Relaxed structures: Fm-3m Au(111) on I41md TaP(101)

8 cells of Au(111) on 3 of TaP(101), with [21-3] along [1-3-1]; the film is strained by +1.7% and −1.2% in the plane and −0.4% along its normal. The learned potential PET-MAD placed the film on the substrate, for up to three pairs of terminations. DFT then relaxed up to 6 Å on each side of the interface, with the rest of the substrate held and the rest of the film rigid, and the same atoms of each slab alone.

The interface (Au40P24Ta24), relaxed in r2SCAN+rVV10:
88
Lattice="-4.9765 -5.9123 0 4.9765 -5.9123 0 0 0 38.4" pbc="T T F"
P -3.33 -4.138 7.491
P -0.012 -4.138 7.491
P 3.305 -4.138 7.491
Ta -3.317 -6.183 8.724
Ta 0.001 -6.183 8.724
Ta 3.318 -6.183 8.724
Ta 0 -9.549 9.346
Ta -1.659 -3.637 9.346
Ta 1.659 -3.637 9.346
P -1.658 -7.679 9.825
P 1.659 -7.679 9.825
P 0 -1.767 9.825
P -3.319 -4.939 10.758
P -0.001 -4.939 10.758
P 3.317 -4.939 10.758
Ta -3.317 -7.256 11.754
Ta 0.001 -7.256 11.754
Ta 3.319 -7.256 11.754
Ta 0.001 -10.424 12.573
Ta -1.658 -4.511 12.573
Ta 1.659 -4.511 12.573
P -1.659 -8.611 13.085
P 1.659 -8.611 13.085
P 0 -2.698 13.085
P -3.318 -5.887 13.881
P 0 -5.887 13.881
P 3.318 -5.887 13.881
Ta 0.005 -8.173 14.951
Ta -1.657 -2.263 14.955
Ta 1.657 -2.259 14.955
Ta 0.014 -11.378 15.754
Ta -1.657 -5.465 15.752
Ta 1.648 -5.463 15.753
P -1.656 -9.56 16.232
P 1.678 -9.552 16.274
P -0.017 -3.638 16.276
P -3.299 -6.822 17.101
P -0.014 -6.827 17.09
P 3.319 -6.839 17.073
Ta 0.007 -9.121 18.059
Ta 1.662 -3.209 18.059
Ta -1.66 -3.192 18.161
Ta -1.647 -6.407 18.94
Ta 1.663 -6.379 18.862
Ta -0.013 -0.468 18.87
P 3.32 -4.563 19.287
P -3.346 -4.582 19.403
P 0.036 -4.574 19.386
Au 0.524 -8.215 20.651
Au 0.977 -2.378 20.665
Au 3.272 -7.334 20.976
Au -1.704 -4.192 21.327
Au 0.904 -5.523 21.546
Au -1.766 -6.993 21.626
Au -4.342 -5.546 21.552
Au 3.276 -3.955 21.554
Au 2.405 -8.438 23.492
Au -0.074 -3.998 23.705
Au -0.085 -1.174 23.698
Au -0.014 -9.869 23.793
Au -2.588 -8.504 23.814
Au -0.015 -6.982 23.811
Au 2.497 -5.558 23.795
Au -2.565 -5.452 23.826
Au -0.865 -8.461 26.091
Au -3.353 -6.982 26.091
Au 1.623 -6.982 26.091
Au -0.865 -5.504 26.091
Au 4.112 -5.504 26.091
Au -3.353 -4.026 26.091
Au 1.623 -4.026 26.091
Au -0.865 -2.548 26.091
Au 0.804 -8.465 28.452
Au -1.684 -6.987 28.452
Au 3.292 -6.987 28.452
Au -4.173 -5.509 28.452
Au 0.804 -5.509 28.452
Au -1.684 -4.031 28.452
Au 3.292 -4.031 28.452
Au 0.804 -2.553 28.452
Au -0.018 -9.943 30.868
Au -2.506 -8.464 30.868
Au 2.471 -8.464 30.868
Au -0.017 -6.986 30.868
Au -2.506 -5.508 30.868
Au 2.471 -5.508 30.868
Au -0.018 -4.03 30.868
Au -0.018 -1.074 30.868

The strained slab of Fm-3m Au(111) alone (Au40), relaxed in r2SCAN+rVV10:
40
Lattice="-4.9765 -5.9123 0 4.9765 -5.9123 0 0 0 23.04" pbc="T T F"
Au 0.74 -8.438 6.793
Au -1.748 -6.96 6.793
Au 3.228 -6.959 6.793
Au -4.236 -5.482 6.793
Au 0.74 -5.481 6.793
Au -1.748 -4.003 6.793
Au 3.229 -4.004 6.793
Au 0.74 -2.525 6.793
Au -0.058 -9.919 9.186
Au -2.546 -8.441 9.186
Au 2.431 -8.441 9.186
Au -0.058 -6.963 9.186
Au -2.546 -5.484 9.186
Au 2.43 -5.485 9.186
Au -0.058 -4.007 9.186
Au -0.058 -1.05 9.186
Au -0.852 -8.443 11.527
Au -3.341 -6.965 11.527
Au 1.636 -6.965 11.527
Au -0.852 -5.487 11.527
Au 4.124 -5.487 11.527
Au -3.341 -4.009 11.527
Au 1.636 -4.009 11.527
Au -0.852 -2.531 11.527
Au 0.816 -8.448 13.888
Au -1.672 -6.97 13.888
Au 3.305 -6.97 13.888
Au -4.16 -5.492 13.888
Au 0.816 -5.492 13.888
Au -1.672 -4.013 13.888
Au 3.305 -4.013 13.888
Au 0.816 -2.535 13.888
Au -0.005 -9.925 16.304
Au -2.493 -8.447 16.304
Au 2.483 -8.447 16.304
Au -0.005 -6.969 16.304
Au -2.493 -5.491 16.304
Au 2.483 -5.491 16.304
Au -0.005 -4.013 16.304
Au -0.005 -1.056 16.304

The interface (Au40P24Ta24), relaxed in r2SCAN+rVV10:
88
Lattice="-4.9765 -5.9123 0 4.9765 -5.9123 0 0 0 36" pbc="T T F"
Ta -3.321 -5.976 6.568
Ta -0.003 -5.976 6.568
Ta 3.314 -5.976 6.568
Ta 0 -9.58 7.245
Ta -1.659 -3.668 7.245
Ta 1.659 -3.668 7.245
P -1.659 -7.64 7.52
P 1.659 -7.64 7.52
P 0 -1.728 7.52
P -3.318 -4.875 8.639
P 0 -4.875 8.639
P 3.318 -4.875 8.639
Ta -3.317 -7.22 9.52
Ta 0.001 -7.22 9.52
Ta 3.318 -7.22 9.52
Ta 0 -10.383 10.427
Ta -1.658 -4.471 10.427
Ta 1.659 -4.471 10.427
P -1.659 -8.543 10.883
P 1.658 -8.543 10.883
P 0 -2.631 10.883
P -3.318 -5.887 11.689
P 0 -5.887 11.689
P 3.318 -5.887 11.689
Ta 0 -8.171 12.75
Ta -1.659 -2.258 12.75
Ta 1.659 -2.258 12.75
Ta 0.001 -11.376 13.562
Ta -1.658 -5.469 13.563
Ta 1.663 -5.465 13.565
P -1.655 -9.554 14.071
P 1.66 -9.556 14.07
P 0.001 -3.647 14.054
P -3.318 -6.838 14.884
P 0.006 -6.841 14.887
P 3.318 -6.832 14.888
Ta -1.635 -3.21 15.922
Ta 1.643 -3.212 15.926
Ta 0.004 -9.138 15.954
Ta -1.656 -6.361 16.741
Ta 0.002 -0.478 16.744
Ta 1.664 -6.351 16.752
P -3.277 -4.561 17.25
P 0.002 -4.483 17.342
P 3.294 -4.549 17.285
P -3.264 -7.799 17.963
P 0 -7.754 17.973
P 3.26 -7.801 17.975
Au -0.319 -9.864 19.505
Au -2.751 -5.255 19.636
Au -0.109 -0.94 19.749
Au 2.305 -5.503 19.788
Au -0.158 -4.164 19.804
Au -2.751 -8.492 20.145
Au 2.382 -8.383 20.108
Au -0.267 -6.964 20.155
Au 1.45 -9.919 22.206
Au 3.99 -5.491 22.154
Au -1.013 -8.507 22.341
Au 1.513 -6.959 22.347
Au -3.479 -6.859 22.257
Au -1.053 -5.421 22.267
Au 1.485 -4.094 22.302
Au -0.889 -2.527 22.282
Au 0.679 -8.444 24.605
Au -1.809 -6.966 24.605
Au 3.168 -6.966 24.605
Au -4.297 -5.488 24.605
Au 0.679 -5.488 24.605
Au -1.809 -4.01 24.605
Au 3.168 -4.01 24.605
Au 0.679 -2.532 24.605
Au -0.14 -9.927 26.965
Au -2.628 -8.449 26.965
Au 2.348 -8.449 26.965
Au -0.14 -6.971 26.965
Au -2.629 -5.493 26.965
Au 2.348 -5.493 26.965
Au -0.14 -4.015 26.965
Au -0.14 -1.059 26.965
Au 1.527 -9.926 29.381
Au -0.962 -8.448 29.381
Au -3.45 -6.97 29.381
Au 1.527 -6.97 29.381
Au -0.962 -5.492 29.381
Au 4.015 -5.492 29.381
Au 1.527 -4.014 29.381
Au -0.962 -2.536 29.381
